Relaxed surfaces of TiB3O6 (Pnma)

Miller indices refer to the conventional cell with roughly a = 5.2 Å, b = 7.4 Å, c = 12.2 Å. A slab's termination, or an adsorbate's site, needn't be the most stable one. Unless it was free, the lattice is the bulk crystal's, which may come from another functional.

A (211) slab (60 B, 120 O and 20 Ti atoms, net moment 4 μB), relaxed in r2SCAN:
200
Lattice="14.343 0 0 -6.6652 13.7126 0 0 0 27.6135" pbc="T T F"
O 11.288 4.553 7.585
O -0.306 4.505 7.679
O 2.143 10.574 7.702
B 10.111 3.943 7.836
O 10.019 2.561 7.924
O 8.988 4.709 8.047
B 0.79 3.964 8.235
O 2.001 4.61 8.169
O 0.999 8.54 8.221
B 2.118 9.354 8.285
Ti -1.697 5.432 8.445
Ti 2.198 12.315 8.368
B 8.915 1.99 8.519
B 7.885 4.161 8.66
O 8.873 0.646 8.783
O 0.702 2.763 8.935
O 7.848 2.789 8.877
B 3.017 4.264 9.03
O 6.874 4.96 9.041
O 3.222 8.905 9
O 4.128 5.005 9.088
B 0.858 7.503 9.113
O -4.055 8.977 9.105
O -0.321 6.825 9.224
O -5.065 11.132 9.195
O -2.964 6.871 9.281
B 10.264 7.638 9.43
B 9.22 9.808 9.415
B 1.746 2.35 9.735
O 0.745 12.275 9.722
O 2.878 3.132 9.833
B 3.119 7.817 9.835
O 3.558 12.238 9.806
Ti 5.534 5.884 9.871
O 1.91 7.163 9.944
Ti -5.068 12.862 9.923
O 9.119 7.093 9.975
O 8.075 9.234 9.964
O -1.666 4.624 10.193
B 8.011 7.878 10.207
B -0.395 11.699 10.167
O -0.505 10.331 10.283
O 1.666 1.162 10.396
O 4.215 7.368 10.516
B 4.617 11.742 10.484
O 5.812 12.43 10.485
O -1.45 12.506 10.522
O 11.567 2.583 10.641
O 6.853 7.313 10.644
Ti 2.139 13.455 10.632
Ti -1.608 6.57 10.728
B 12.633 3.418 10.83
B -1.552 9.813 11.006
B -2.556 11.966 11.138
O 4.501 10.593 11.231
O -1.584 8.498 11.344
O -2.571 10.625 11.442
B 6.771 12.124 11.429
O -3.646 12.731 11.369
O 7.94 12.798 11.43
B 11.408 1.521 11.501
O 7.477 0.93 11.58
O 10.225 0.863 11.554
O 6.44 3.048 11.554
O -0.698 3.096 11.693
O 5.457 5.178 11.67
B 6.38 1.693 11.786
B 5.432 3.854 12.002
Ti 5.453 7.135 12.073
B 5.498 10.25 12.113
Ti 1.691 0.234 12.231
O -3.02 6.383 12.2
O 5.227 1.156 12.316
O 12.434 1.16 12.347
O -0.335 6.309 12.291
O 6.557 11.104 12.326
B -0.76 1.919 12.408
O 2.141 12.445 12.406
O 9.989 4.454 12.587
B 10.14 5.824 12.567
B 4.211 1.981 12.744
O 4.379 3.352 12.718
O 5.46 9.053 12.743
B 0.76 5.851 12.948
O 1.934 6.564 12.907
Ti 8.87 0.652 13.021
O 9.107 6.639 12.964
O 1.014 10.425 12.96
O 0.322 1.493 13.1
Ti -1.684 7.559 13.11
B 2.104 11.262 13.069
O 3.035 1.457 13.153
B 8.895 3.913 13.229
B 7.925 6.093 13.405
O 8.862 2.595 13.548
O 7.846 4.731 13.596
O 4.143 6.907 13.637
O 6.831 6.881 13.58
O 0.688 4.714 13.719
B 2.971 6.233 13.747
B 0.868 9.398 13.867
O 3.151 10.917 13.895
O -2.992 8.749 14.034
O -0.304 8.724 13.976
O -4.007 10.9 14.017
O -5.023 13.036 14.066
B -4.086 9.538 14.209
B -5.056 11.717 14.384
O 10.182 0.425 14.514
O 7.469 0.461 14.46
B 1.735 4.368 14.545
Ti 5.523 8.072 14.504
Ti 1.634 1.266 14.593
O 9.075 8.992 14.65
O 2.825 5.206 14.654
O 1.905 9.066 14.706
B 3.079 9.779 14.666
O -1.622 6.578 14.87
O -0.54 12.279 14.895
B -0.372 13.65 14.869
B 8.042 9.807 15.047
O 8.193 11.176 15.026
B 11.264 -0.001 15.206
O 1.698 3.186 15.207
O 5.277 0.762 15.297
O 12.413 0.758 15.267
O 11.625 4.527 15.287
O 4.174 9.321 15.322
Ti 8.813 1.684 15.383
O 6.859 9.248 15.413
B -1.659 5.381 15.5
Ti -1.614 8.496 15.54
B -1.593 11.777 15.611
B 4.124 0.225 15.828
O -1.618 10.453 15.943
O 4.537 12.535 15.92
O 3.027 0.988 16.033
B 13.44 0.397 16.112
O 0.279 1.055 16.06
O -2.601 12.583 16.059
O 10.241 2.833 16.184
O 7.485 2.899 16.245
B 11.411 3.507 16.185
O 6.409 5.006 16.171
O 5.423 7.133 16.27
O -0.662 5.037 16.383
B 6.395 3.665 16.476
B 5.391 5.818 16.607
B 5.549 12.213 16.783
Ti 5.447 9.06 16.885
Ti 1.7 2.176 16.982
O -3.014 8.318 16.97
O 6.615 13.048 16.973
O 5.289 3.125 17.092
O 12.37 3.2 17.129
B -0.778 3.889 17.13
O -0.376 8.262 17.097
O 8.838 0.757 17.217
O 4.344 5.3 17.33
B 4.233 3.932 17.446
B 10.171 7.753 17.406
O 5.505 11.006 17.42
O 10.107 6.396 17.649
O 9.063 8.538 17.639
Ti 8.907 2.769 17.69
O 1.929 8.468 17.67
Ti -1.695 9.747 17.743
O 0.281 3.392 17.808
B 0.72 7.814 17.778
O 0.961 12.499 17.78
O 3.094 3.356 17.892
B 2.093 13.281 17.878
B 8.962 5.823 18.198
B 7.918 7.993 18.183
O 6.803 8.76 18.332
O 8.904 4.498 18.418
O 4.16 8.806 18.39
O 7.893 6.654 18.508
B 2.981 8.127 18.501
O -0.289 10.626 18.526
O 0.617 6.726 18.614
O -3.035 10.671 18.572
B 0.821 11.367 18.583
O -4.009 12.842 18.737
O 3.137 12.868 18.678
O 1.631 1.273 18.831
B -4.046 11.47 18.953
B -5.076 13.641 19.095
Ti 1.641 3.316 19.246
Ti 5.535 10.199 19.168
B 1.721 6.277 19.329
O 2.84 7.091 19.393
O 1.838 11.021 19.445
B 3.048 11.667 19.378
O -5.149 10.921 19.566
O -6.18 13.07 19.69
B 8.071 11.688 19.778
O 1.696 5.057 19.911
O 4.145 11.126 19.935
O 6.894 11.078 20.028

A (101) slab (36 B, 72 O and 12 Ti atoms), relaxed in r2SCAN:
120
Lattice="7.4203 0 0 0 13.3191 0 0 0 29.1644" pbc="T T F"
O 5.565 9.502 7.481
Ti 5.565 7.736 8.034
O 5.565 1.667 8.232
B 5.565 10.614 8.267
B 4.367 2.33 8.36
B 6.763 2.33 8.36
O 4.373 3.728 8.395
O 6.758 3.728 8.395
B 5.565 4.41 8.413
O 0.47 1.627 8.456
O 3.24 1.627 8.456
O 5.565 5.785 8.489
O 4.374 11.164 8.699
O 6.757 11.164 8.699
O 1.855 8.189 9.172
Ti 1.855 0.722 9.268
O 4.195 7.897 9.448
O 6.936 7.897 9.448
B 4.363 12.093 9.729
B 6.767 12.093 9.729
B 0.68 8.489 9.819
B 3.03 8.489 9.819
O 0.522 12.606 10.168
O 3.189 12.606 10.168
O 5.565 12.48 10.295
Ti 5.565 6.739 10.391
O 1.855 5.527 10.901
O 0.669 9.348 10.888
O 3.041 9.348 10.888
O 1.855 1.441 11.147
B 0.674 4.846 11.098
B 3.036 4.846 11.098
B 1.855 2.792 11.23
O 0.669 3.485 11.242
O 3.041 3.485 11.242
O 4.212 5.517 11.208
O 6.918 5.517 11.208
B 1.855 9.857 11.366
Ti 1.855 12.839 11.642
O 5.565 7.657 12.165
O 1.855 10.879 12.248
Ti 5.565 5.7 12.697
B 5.565 8.686 13.054
O 4.378 1.755 13.214
O 6.752 1.755 13.214
B 5.565 2.449 13.235
O 0.5 13.021 13.178
O 3.21 13.021 13.178
B 4.378 0.38 13.291
B 6.753 0.38 13.291
O 5.565 3.804 13.345
O 4.378 9.182 13.536
O 6.752 9.182 13.536
O 5.565 13.018 13.451
O 1.855 6.19 13.964
Ti 1.855 11.812 14.015
O 4.215 5.981 14.171
O 6.915 5.981 14.171
B 0.666 6.532 14.573
B 3.044 6.532 14.573
B 4.377 10.068 14.591
B 6.754 10.068 14.591
O 0.505 10.62 14.993
O 3.205 10.62 14.993
Ti 5.565 4.789 15.15
O 5.565 10.411 15.201
O 0.668 7.419 15.629
O 3.042 7.419 15.629
O 1.855 3.582 15.713
O 1.855 12.797 15.819
B 1.855 0.832 15.93
O 0.668 1.527 15.95
O 3.042 1.527 15.95
B 0.668 2.902 15.873
B 3.043 2.902 15.873
O 4.21 3.58 15.986
O 6.92 3.58 15.986
B 1.855 7.915 16.111
Ti 1.855 10.901 16.468
O 5.565 5.722 16.917
O 1.855 8.944 17
Ti 5.565 3.762 17.522
B 5.565 6.744 17.798
B 5.565 0.49 17.935
O 4.379 13.116 17.922
O 6.752 13.116 17.922
O 5.565 1.841 18.017
O 0.502 11.084 17.956
O 3.208 11.084 17.956
B 4.384 11.755 18.066
B 6.746 11.755 18.066
O 4.379 7.253 18.276
O 6.751 7.253 18.276
O 5.565 11.073 18.264
Ti 1.855 9.862 18.773
O 1.855 4.121 18.87
O 4.232 3.995 18.997
O 6.899 3.995 18.997
B 4.39 8.112 19.345
B 6.741 8.112 19.345
B 0.653 4.508 19.436
B 3.057 4.508 19.436
O 0.484 8.704 19.717
O 3.226 8.704 19.717
Ti 5.565 2.56 19.896
O 5.565 8.412 19.993
O 0.664 5.437 20.465
O 3.046 5.437 20.465
O 4.181 1.654 20.709
O 6.95 1.654 20.709
O 1.855 10.816 20.676
B 0.657 0.952 20.804
B 3.053 0.952 20.804
B 1.855 12.191 20.751
O 0.663 12.873 20.77
O 3.048 12.873 20.77
O 1.855 1.615 20.932
B 1.855 5.987 20.898
Ti 1.855 8.865 21.131
O 1.855 7.099 21.683

A (210) slab (60 B, 120 O and 20 Ti atoms), relaxed in r2SCAN:
200
Lattice="12.2744 0 0 0 15.7157 0 0 0 28.7758" pbc="T T F"
O 8.595 2.408 7.425
O 9.815 10.266 7.426
O 8.441 0.058 7.856
B 7.898 1.334 7.879
O 9.969 7.916 7.856
B 10.512 9.192 7.879
Ti 9.115 3.964 8.286
Ti 9.296 11.822 8.287
O 6.636 1.522 8.401
O 11.775 9.38 8.401
B 10.553 6.931 8.621
B 7.857 14.789 8.623
O 9.931 5.718 8.782
O 8.48 13.576 8.784
B 6.002 0.524 9.123
B 0.134 8.382 9.122
O 11.759 7.154 9.238
O 6.651 15.013 9.24
O 7.639 4.487 9.477
O 10.772 12.346 9.478
O 4.801 0.729 9.679
O 5.671 5.783 9.681
O 1.336 8.586 9.677
O 0.466 13.642 9.682
O 10.083 3.244 9.859
B 6.34 4.605 9.882
O 8.329 11.102 9.861
B 12.071 12.464 9.882
O 3.833 7.184 10.197
O 2.304 15.042 10.199
B 4.445 6 10.301
B 1.692 13.859 10.302
O 10.125 0.927 10.361
B 10.736 2.161 10.365
O 8.287 8.785 10.361
B 7.675 10.019 10.366
O 5.748 3.565 10.547
O 0.389 11.423 10.546
Ti 9.242 4.928 10.655
Ti 9.169 12.786 10.656
Ti 3.344 0.731 10.813
Ti 2.792 8.588 10.812
O 11.992 2.312 10.889
O 6.419 10.169 10.888
O 3.867 4.951 11.01
O 2.27 12.809 11.01
B 4.482 3.718 11.084
B 7.74 7.783 11.131
B 1.655 11.575 11.083
B 10.671 15.641 11.132
O 8.442 6.634 11.347
O 9.97 14.492 11.348
B 0.333 1.266 11.559
O 3.863 2.654 11.64
B 5.803 9.122 11.557
O 2.274 10.511 11.639
O 11.895 0.09 11.725
O 6.516 7.947 11.723
O 10.76 5.323 11.873
O 7.651 13.182 11.874
O 1.599 1.38 11.997
O 4.538 9.236 11.996
O 0.406 6.647 12.196
O 5.732 14.506 12.198
O 8.408 4.078 12.265
B 12.039 5.44 12.307
O 10.003 11.936 12.266
B 6.373 13.299 12.308
O 3.883 0.157 12.663
O 8.292 1.756 12.748
O 2.253 8.015 12.662
O 10.119 9.614 12.748
B 7.743 3.016 12.799
B 10.668 10.874 12.799
O 0.389 4.391 12.937
B 1.592 6.85 12.859
O 5.747 12.249 12.937
B 4.545 14.708 12.859
Ti 9.158 5.787 13.039
Ti 9.253 13.646 13.04
Ti 3.033 1.851 13.267
Ti 3.104 9.709 13.266
O 6.545 3.226 13.437
O 11.866 11.083 13.437
B 7.76 0.768 13.55
B 10.651 8.625 13.549
B 1.592 4.597 13.577
B 4.544 12.455 13.577
O 2.124 5.866 13.656
O 4.011 13.723 13.655
O 9.974 7.472 13.766
O 8.437 15.33 13.767
B 5.904 2.181 14.063
O 2.263 3.545 14.096
B 0.233 10.038 14.062
O 3.873 11.402 14.095
O 6.55 0.97 14.176
O 11.862 8.827 14.174
O 7.648 6.188 14.278
O 10.764 14.047 14.279
O 4.626 2.319 14.498
O 1.511 10.176 14.497
O 5.724 7.536 14.6
O 0.413 15.395 14.601
O 10.011 4.962 14.679
B 6.371 6.326 14.713
O 8.401 12.821 14.681
B 12.041 14.185 14.714
O 2.301 1.035 15.01
O 3.837 8.892 15.009
O 10.15 2.641 15.12
O 8.263 10.499 15.121
B 10.682 3.91 15.198
B 4.515 7.739 15.226
B 7.73 11.768 15.199
B 1.623 15.597 15.227
O 5.729 5.281 15.339
O 0.408 13.139 15.339
Ti 9.241 6.655 15.509
Ti 9.17 14.514 15.51
Ti 3.116 2.719 15.737
Ti 3.021 10.576 15.736
O 11.885 4.116 15.839
O 6.527 11.973 15.839
B 10.683 1.657 15.917
B 7.73 9.514 15.916
B 4.531 5.491 15.977
O 3.982 6.751 16.028
B 1.607 13.349 15.976
O 2.156 14.609 16.028
O 10.021 0.492 16.114
O 8.391 8.349 16.112
B 0.236 3.067 16.469
O 3.866 4.429 16.511
B 5.902 10.924 16.468
O 2.271 12.286 16.51
O 11.869 1.86 16.579
O 6.543 9.716 16.578
O 10.676 7.127 16.779
O 7.736 14.986 16.78
O 1.514 3.183 16.903
O 4.623 11.04 16.902
O 5.759 0.56 17.053
O 8.411 5.853 17.135
O 0.379 8.417 17.051
O 10 13.711 17.137
B 11.941 7.241 17.217
B 6.471 15.1 17.219
O 3.833 1.873 17.428
O 2.304 9.73 17.427
B 4.534 0.724 17.645
B 1.603 8.581 17.644
B 7.792 4.789 17.692
B 10.619 12.647 17.692
O 8.407 3.556 17.766
O 10.005 11.413 17.766
O 0.282 6.195 17.887
O 5.856 14.054 17.888
Ti 8.93 7.776 17.963
Ti 9.482 15.635 17.964
Ti 3.032 3.579 18.121
Ti 3.106 11.436 18.12
O 6.526 4.941 18.229
O 11.885 12.799 18.23
B 1.538 6.345 18.41
O 2.15 7.58 18.415
B 4.599 14.203 18.41
O 3.987 15.438 18.414
B 7.83 2.506 18.475
B 10.583 10.364 18.474
O 8.441 1.323 18.578
O 9.971 9.18 18.577
B 5.934 3.901 18.894
O 2.192 5.263 18.916
B 0.203 11.759 18.894
O 3.946 13.12 18.915
O 6.604 2.723 19.095
O 7.474 7.778 19.097
O 11.809 10.581 19.093
O 10.939 15.636 19.098
O 4.635 4.02 19.298
O 1.503 11.877 19.298
O 0.515 1.352 19.537
O 5.623 9.21 19.536
B 12.14 0.125 19.654
B 6.272 7.982 19.653
O 2.344 2.788 19.993
O 3.794 10.646 19.992
B 1.721 1.575 20.154
B 4.417 9.433 20.153
O 5.638 6.985 20.375
O 0.5 14.843 20.375
Ti 3.16 4.543 20.49
Ti 2.978 12.4 20.489
O 2.305 0.59 20.92
B 4.376 7.173 20.897
O 3.833 8.448 20.92
B 1.762 15.031 20.897
O 2.459 13.956 21.35
O 3.679 6.099 21.351

A (011) slab (24 B, 48 O and 8 Ti atoms), relaxed in r2SCAN:
80
Lattice="5.1709 0 0 0 14.343 0 0 0 27.3555" pbc="T T F"
O 2.57 3.723 7.946
Ti 3.415 2.114 7.991
O 1.338 5.734 8.042
Ti 4.322 9.286 7.996
O 5.162 10.897 7.954
O 1.216 12.913 8.041
O 2.463 0.571 8.13
O 0.105 7.744 8.134
B 2.123 4.785 8.656
B 0.439 11.962 8.661
B 0.829 6.791 8.766
B 1.735 13.965 8.765
O 4.965 2.186 8.974
O 2.772 9.355 8.98
O 2.459 4.927 9.991
O 0.113 12.101 9.998
O 1.062 6.855 10.125
O 1.513 14.027 10.126
B 4.788 2.2 10.321
B 2.953 9.369 10.326
B 1.858 5.914 10.748
B 0.719 13.087 10.752
O 4.142 1.135 10.92
O 3.603 8.304 10.922
O 5.154 3.291 11.08
O 2.591 10.46 11.087
O 2.019 5.947 12.098
O 0.565 13.119 12.103
B 3.704 1.233 12.22
B 4.05 8.403 12.22
B 4.569 3.451 12.318
B 3.184 10.621 12.32
O 4.562 7.323 12.849
O 3.194 0.153 12.852
O 3.856 2.424 12.89
O 3.902 9.595 12.889
O 4.652 4.631 12.972
O 3.104 11.801 12.975
Ti 3.305 5.96 13.693
Ti 0.724 6.063 13.659
Ti 4.447 13.132 13.697
Ti 1.865 13.235 13.662
O 0.519 0.22 14.384
O 2.067 7.393 14.381
O 1.315 2.428 14.465
O 1.977 4.699 14.504
O 1.269 9.6 14.466
O 0.609 11.872 14.507
B 0.601 1.401 15.038
B 1.987 8.574 15.035
B 1.467 3.618 15.135
B 1.121 10.791 15.136
O 4.606 6.075 15.253
O 3.152 13.248 15.258
O 0.017 1.561 16.276
O 2.58 8.735 16.269
O 1.029 3.717 16.436
O 1.568 10.89 16.434
B 4.452 6.108 16.604
B 3.313 13.281 16.608
B 0.383 2.651 17.035
B 2.218 9.825 17.03
O 3.658 5.167 17.23
O 4.109 12.339 17.23
O 5.058 7.093 17.357
O 2.712 14.268 17.364
O 0.206 2.666 18.381
O 2.399 9.839 18.376
B 3.435 5.229 18.591
B 4.342 12.403 18.59
B 3.048 0.066 18.699
B 4.732 7.233 18.695
O 2.708 4.281 19.226
O 5.066 11.451 19.222
O 3.955 6.281 19.314
O 3.833 13.46 19.314
O 2.601 1.129 19.409
Ti 1.756 2.738 19.365
O 0.009 8.297 19.402
Ti 0.849 9.909 19.359

A (101) slab (36 B, 72 O and 12 Ti atoms), relaxed in r2SCAN:
120
Lattice="7.4203 0 0 0 13.3191 0 0 0 30.3043" pbc="T T F"
O 1.855 8.166 7.408
O 4.165 7.859 7.705
O 6.965 7.859 7.705
B 0.672 8.505 8.012
B 3.038 8.505 8.012
Ti 5.565 6.987 8.509
O 0.666 9.528 8.968
O 3.044 9.528 8.968
O 1.855 5.523 9.137
O 1.855 1.402 9.225
B 1.855 2.763 9.201
O 0.665 3.458 9.197
O 3.046 3.458 9.197
B 0.656 4.843 9.222
B 3.054 4.843 9.222
O 4.231 5.505 9.354
O 6.9 5.505 9.354
B 1.855 10.038 9.419
Ti 1.855 13.088 10.062
O 1.855 11.113 10.286
O 5.565 7.669 10.362
Ti 5.565 5.707 10.813
B 5.565 8.689 11.245
O 4.378 1.769 11.446
O 6.752 1.769 11.446
B 5.565 2.468 11.429
O 5.565 3.812 11.486
O 0.495 13.052 11.539
O 3.215 13.052 11.539
B 4.38 0.412 11.647
B 6.751 0.412 11.647
O 4.378 9.187 11.732
O 6.752 9.187 11.732
O 5.565 13.061 11.866
O 1.855 6.202 12.15
O 4.211 5.997 12.343
O 6.919 5.997 12.343
Ti 1.855 11.776 12.343
B 0.668 6.541 12.755
B 3.042 6.541 12.755
B 4.382 10.028 12.816
B 6.748 10.028 12.816
Ti 5.565 4.829 13.234
O 0.5 10.577 13.226
O 3.211 10.577 13.226
O 5.565 10.347 13.446
O 1.855 3.546 13.815
O 0.667 7.415 13.824
O 3.043 7.415 13.824
B 0.665 2.88 14.014
B 3.045 2.88 14.014
O 4.217 3.552 14.112
O 6.914 3.552 14.112
O 1.855 12.771 14.092
B 1.855 0.813 14.159
O 0.668 1.505 14.156
O 3.042 1.505 14.156
B 1.855 7.9 14.318
Ti 1.855 10.857 14.695
O 5.565 5.685 15.076
O 1.855 8.909 15.229
Ti 5.565 3.736 15.609
B 5.565 6.693 15.987
B 5.565 0.461 16.146
O 4.378 13.088 16.148
O 6.752 13.088 16.148
O 5.565 1.822 16.213
O 0.507 11.041 16.193
O 3.204 11.041 16.193
B 4.375 11.714 16.29
B 6.755 11.714 16.29
O 4.377 7.178 16.48
O 6.753 7.178 16.48
O 5.565 11.048 16.489
O 1.855 4.246 16.858
O 4.21 4.016 17.078
O 6.921 4.016 17.078
Ti 1.855 9.764 17.071
B 0.672 4.565 17.489
B 3.038 4.565 17.489
B 4.378 8.052 17.549
B 6.752 8.052 17.549
Ti 5.565 2.817 17.962
O 0.501 8.596 17.962
O 3.209 8.596 17.962
O 5.565 8.392 18.154
O 1.855 1.533 18.438
O 0.668 5.406 18.572
O 3.042 5.406 18.572
B 0.67 0.862 18.658
B 3.041 0.862 18.658
O 4.205 1.542 18.766
O 6.925 1.542 18.766
O 1.855 10.781 18.819
B 1.855 12.125 18.875
O 0.668 12.824 18.859
O 3.042 12.824 18.859
B 1.855 5.904 19.059
Ti 1.855 8.886 19.491
O 1.855 6.925 19.942
O 5.565 3.48 20.019
Ti 5.565 1.505 20.243
B 5.565 4.555 20.885
O 0.52 9.088 20.95
O 3.19 9.088 20.95
B 4.366 9.75 21.083
B 6.765 9.75 21.083
O 4.375 11.136 21.108
O 6.756 11.136 21.108
B 5.565 11.83 21.103
O 5.565 13.191 21.08
O 5.565 9.071 21.167
O 4.377 5.065 21.337
O 6.754 5.065 21.337
Ti 1.855 7.606 21.795
B 4.382 6.088 22.292
B 6.748 6.088 22.292
O 0.455 6.734 22.6
O 3.255 6.734 22.6
O 5.565 6.427 22.896

A (013) slab (36 B, 72 O and 12 Ti atoms), relaxed in r2SCAN with the first 40 atoms held:
120
Lattice="5.1709 0 0 0 25.4207 0 0 0 24.603" pbc="T T F"
O 4.628 7.395 10.933
O 3.128 20.106 10.933
O 2.107 5.834 10.962
O 0.478 18.544 10.962
B 4.522 1.653 11.205
O 1.271 10.132 11.195
B 1 11.482 11.206
B 3.234 14.363 11.205
O 1.314 22.842 11.195
B 1.586 24.192 11.206
O 4.972 2.952 11.307
O 2.785 15.663 11.307
O 3.857 1.071 12.261
O 4.693 5.078 12.333
Ti 3.371 6.62 12.339
Ti 0.785 6.662 12.264
O 2.107 8.204 12.27
B 1.937 9.55 12.251
O 1.271 12.211 12.342
O 3.899 13.781 12.261
O 3.064 17.788 12.333
Ti 4.385 19.33 12.339
Ti 1.8 19.372 12.264
O 0.478 20.915 12.27
B 0.649 22.26 12.251
O 1.314 24.921 12.342
B 4.522 3.732 12.352
B 3.234 16.442 12.352
O 2.386 10.329 13.296
O 0.199 23.04 13.296
B 3.585 1.8 13.397
O 3.857 3.15 13.408
B 1.937 11.629 13.398
B 4.171 14.51 13.397
O 3.899 15.86 13.408
B 0.649 24.339 13.398
O 4.693 7.448 13.641
O 3.064 20.159 13.641
O 2.043 5.886 13.67
O 0.543 18.597 13.67
O 2.073 4.546 7.105
O 4.908 17.383 7.138
O 4.19 21.296 7.14
O 2.96 8.414 7.272
B 2.369 5.814 7.511
B 0.145 18.627 7.544
O 3.096 23.387 7.517
B 3.411 7.153 7.57
B 4.332 20.008 7.566
O 0.606 2.749 7.743
O 4.425 12.161 7.724
O 1.831 13.242 7.665
O 0.66 25.182 7.724
O 3.222 0.925 7.802
O 4.217 15.227 7.822
B 3.503 22.179 7.963
B 1.458 3.743 8.068
B 4.735 16.437 8.133
O 1.935 10.309 8.227
Ti 4.927 1.22 8.282
B 2.805 9.275 8.344
Ti 0.919 11.824 8.329
Ti 3.477 13.63 8.271
Ti 2.324 24.84 8.305
O 4.347 7.004 8.592
O 1.756 6.252 8.694
O 0.989 18.707 8.652
O 3.607 19.599 8.685
O 3.24 21.837 9.277
O 1.735 4.017 9.405
O 5.028 16.777 9.449
O 3.488 9.008 9.533
B 1.852 5.348 9.726
B 4.2 7.827 9.694
B 0.467 17.988 9.715
B 3.288 20.519 9.654
O 3.154 13.676 10.04
O 4.801 0.973 10.069
O 0.597 12.11 10.081
O 2.159 24.754 10.106
O 3.012 1.238 14.497
O 4.574 13.882 14.522
O 0.369 25.019 14.534
O 2.017 12.316 14.563
B 1.883 5.473 14.949
B 4.704 8.004 14.888
B 0.971 18.165 14.909
B 3.319 20.645 14.877
O 1.683 16.984 15.07
O 0.142 9.215 15.154
O 3.435 21.975 15.198
O 1.931 4.155 15.326
O 1.564 6.394 15.918
O 3.415 19.741 15.909
O 4.182 7.285 15.95
O 0.824 18.988 16.011
Ti 2.847 1.152 16.298
Ti 1.694 12.362 16.332
Ti 4.252 14.168 16.274
B 2.366 16.717 16.259
Ti 0.244 24.772 16.321
O 3.236 15.683 16.376
B 0.436 9.555 16.47
B 3.713 22.249 16.535
B 1.668 3.813 16.64
O 0.954 10.765 16.781
O 1.949 25.067 16.801
O 4.511 0.81 16.878
O 3.34 12.75 16.938
O 0.746 13.831 16.879
O 4.565 23.243 16.86
B 0.839 5.984 17.037
B 1.759 18.839 17.033
O 2.075 2.606 17.086
B 5.026 7.365 17.059
B 2.802 20.178 17.092
O 2.211 17.578 17.331
O 0.981 4.696 17.463
O 0.263 8.609 17.465
O 3.098 21.446 17.498
